Relaxed crystal structures

Mg2Cu2AsP (P21/m), relaxed in r2SCAN:
{"group": "P2_1/m", "cell": {"a": 6.614, "b": 3.885, "c": 7.207, "beta": 89.31}, "sites": [["Mg", "2e", 0.036, 0.25, 0.6859], ["Mg", "2e", 0.5293, 0.25, 0.8213], ["Cu", "2e", 0.1185, 0.25, 0.0519], ["Cu", "2e", 0.6244, 0.25, 0.4288], ["P", "2e", 0.7522, 0.25, 0.1184], ["As", "2e", 0.2499, 0.25, 0.3761]]}

Mg2Cu2SbP (Pmc21), relaxed in r2SCAN:
{"group": "Pmc2_1", "cell": {"a": 4.073, "b": 7.313, "c": 6.912}, "sites": [["Mg", "2a", 0, 0.4239, 0.036], ["Mg", "2b", 0.5, 0.0614, 0.9878], ["Cu", "2a", 0, 0.8308, 0.0695], ["Cu", "2b", 0.5, 0.7175, 0.8422], ["P", "2a", 0, 0.8769, 0.7331], ["Sb", "2b", 0.5, 0.6398, 0.2315]]}
